Relaxed surfaces of Ir2W3O12 (Cmm2)

Miller indices refer to the conventional cell with roughly a = 6.6 Å, b = 6.8 Å, c = 8.9 Å. A slab's termination, or an adsorbate's site, needn't be the most stable one. Unless it was free, the lattice is the bulk crystal's, which may come from another functional.

A (010) slab with H added as an adsorbate (HIr6O36W9), relaxed in RPBE with the first 34 atoms held:
52
Lattice="6.7295 0 0 0 8.9008 0 0 0 24.6014" pbc="T T F"
O 0 4.481 5.968
O 0 7.499 6.081
O 0 1.481 6.344
W 0 3.151 7.158
O 1.986 2.785 7.374
O 4.743 2.785 7.374
W 0 6.204 7.436
O 1.881 6.147 7.452
O 4.849 6.147 7.452
O 2.099 0.097 7.56
O 4.63 0.097 7.56
Ir 3.365 7.386 7.587
Ir 0 8.873 7.631
W 3.365 1.629 7.776
O 0 4.344 8.555
O 0 7.347 9.032
O 0 1.505 9.076
O 3.365 7.436 9.549
O 3.365 1.583 9.619
O 3.365 4.507 9.785
O 1.318 0.063 11.051
O 5.411 0.063 11.051
W 0 1.546 11.051
O 1.497 2.772 11.051
O 5.232 2.772 11.051
W 3.365 3.207 11.051
O 1.513 6.171 11.051
W 3.365 6.156 11.051
O 5.216 6.171 11.051
Ir 0 7.393 11.051
Ir 3.365 8.866 11.051
O 3.365 4.507 12.317
O 3.365 1.583 12.482
O 3.365 7.436 12.553
O 0 1.511 13.002
O 0.001 7.393 13.067
O 0 4.408 13.594
W 3.364 1.673 14.333
Ir 6.729 0.015 14.476
O 2.115 0.147 14.601
O 4.614 0.147 14.601
O 1.979 2.83 14.722
O 4.75 2.828 14.723
O 1.877 6.205 14.683
O 4.856 6.206 14.683
W 0.002 6.253 14.655
Ir 3.365 7.442 14.743
W -0.001 3.197 14.989
O 0 1.515 15.772
O 0.001 7.552 16.014
O 0 4.491 16.197
H 3.365 7.384 16.308

A (010) slab with H added as an adsorbate (HIr6O36W9), relaxed in RPBE with the first 34 atoms held:
52
Lattice="6.7295 0 0 0 8.9008 0 0 0 24.6014" pbc="T T F"
O 0 4.481 5.968
O 0 7.499 6.081
O 0 1.481 6.344
W 0 3.151 7.158
O 1.986 2.785 7.374
O 4.743 2.785 7.374
W 0 6.204 7.436
O 1.881 6.147 7.452
O 4.849 6.147 7.452
O 2.099 0.097 7.56
O 4.63 0.097 7.56
Ir 3.365 7.386 7.587
Ir 0 8.873 7.631
W 3.365 1.629 7.776
O 0 4.344 8.555
O 0 7.347 9.032
O 0 1.505 9.076
O 3.365 7.436 9.549
O 3.365 1.583 9.619
O 3.365 4.507 9.785
O 1.318 0.063 11.051
O 5.411 0.063 11.051
W 0 1.546 11.051
O 1.497 2.772 11.051
O 5.232 2.772 11.051
W 3.365 3.207 11.051
O 1.513 6.171 11.051
W 3.365 6.156 11.051
O 5.216 6.171 11.051
Ir 0 7.393 11.051
Ir 3.365 8.866 11.051
O 3.365 4.507 12.317
O 3.365 1.583 12.482
O 3.365 7.436 12.553
O 6.725 1.586 13.14
O 6.714 7.325 13.108
O 6.719 4.355 13.46
W 3.358 1.525 14.318
W 6.722 5.92 14.467
Ir 6.726 8.888 14.538
O 2.083 0.039 14.585
O 4.632 0.039 14.61
Ir 3.351 7.331 14.61
O 1.98 2.679 14.727
O 4.738 2.68 14.727
O 1.837 6.095 14.67
O 4.873 6.089 14.699
W 6.724 2.846 14.857
O 6.725 4.289 15.941
O 6.72 1.422 16.019
O 0.043 7.422 16.032
H 5.914 7.479 16.494

A (010) slab with OH added as an adsorbate (HIr6O37W9), relaxed in RPBE with the first 34 atoms held:
53
Lattice="6.7295 0 0 0 8.9008 0 0 0 24.6014" pbc="T T F"
O 0 4.481 5.968
O 0 7.499 6.081
O 0 1.481 6.344
W 0 3.151 7.158
O 1.986 2.785 7.374
O 4.743 2.785 7.374
W 0 6.204 7.436
O 1.881 6.147 7.452
O 4.849 6.147 7.452
O 2.099 0.097 7.56
O 4.63 0.097 7.56
Ir 3.365 7.386 7.587
Ir 0 8.873 7.631
W 3.365 1.629 7.776
O 0 4.344 8.555
O 0 7.347 9.032
O 0 1.505 9.076
O 3.365 7.436 9.549
O 3.365 1.583 9.619
O 3.365 4.507 9.785
O 1.318 0.063 11.051
O 5.411 0.063 11.051
W 0 1.546 11.051
O 1.497 2.772 11.051
O 5.232 2.772 11.051
W 3.365 3.207 11.051
O 1.513 6.171 11.051
W 3.365 6.156 11.051
O 5.216 6.171 11.051
Ir 0 7.393 11.051
Ir 3.365 8.866 11.051
O 3.365 4.507 12.317
O 3.365 1.583 12.482
O 3.365 7.436 12.553
O 6.726 1.519 13.01
O 0.001 7.391 13.049
O 6.722 4.371 13.543
W 3.362 1.667 14.328
Ir 6.726 0.007 14.456
O 2.084 0.135 14.508
O 4.631 0.153 14.545
O 1.866 6.179 14.594
O 4.843 6.2 14.555
W 6.726 6.237 14.627
Ir 3.362 7.459 14.597
O 1.979 2.822 14.72
O 4.738 2.829 14.719
W 6.722 3.187 14.95
O 6.725 1.513 15.747
O 6.716 7.51 15.991
O 6.719 4.512 16.137
O 3.354 7.537 16.53
H 2.821 6.798 16.881

A (010) slab with OH added as an adsorbate (HIr6O37W9), relaxed in RPBE with the first 34 atoms held:
53
Lattice="6.7295 0 0 0 8.9008 0 0 0 24.6014" pbc="T T F"
O 0 4.481 5.968
O 0 7.499 6.081
O 0 1.481 6.344
W 0 3.151 7.158
O 1.986 2.785 7.374
O 4.743 2.785 7.374
W 0 6.204 7.436
O 1.881 6.147 7.452
O 4.849 6.147 7.452
O 2.099 0.097 7.56
O 4.63 0.097 7.56
Ir 3.365 7.386 7.587
Ir 0 8.873 7.631
W 3.365 1.629 7.776
O 0 4.344 8.555
O 0 7.347 9.032
O 0 1.505 9.076
O 3.365 7.436 9.549
O 3.365 1.583 9.619
O 3.365 4.507 9.785
O 1.318 0.063 11.051
O 5.411 0.063 11.051
W 0 1.546 11.051
O 1.497 2.772 11.051
O 5.232 2.772 11.051
W 3.365 3.207 11.051
O 1.513 6.171 11.051
W 3.365 6.156 11.051
O 5.216 6.171 11.051
Ir 0 7.393 11.051
Ir 3.365 8.866 11.051
O 3.365 4.507 12.317
O 3.365 1.583 12.482
O 3.365 7.436 12.553
O 0.001 1.527 12.999
O 6.712 7.353 13.047
O 6.676 4.441 13.429
O 2.057 0.09 14.401
O 4.673 0.113 14.445
Ir 0.015 8.888 14.408
W 3.418 1.667 14.498
O 1.975 2.903 14.476
Ir 3.361 7.442 14.475
O 4.807 2.831 14.593
O 1.885 6.192 14.623
W 0.005 6.219 14.667
O 4.846 6.219 14.69
W 0.094 3.201 14.779
O 0.058 1.542 15.645
O 0.066 4.534 16.001
O 0.034 7.563 15.985
O 3.251 1.519 16.406
H 2.389 1.294 16.797
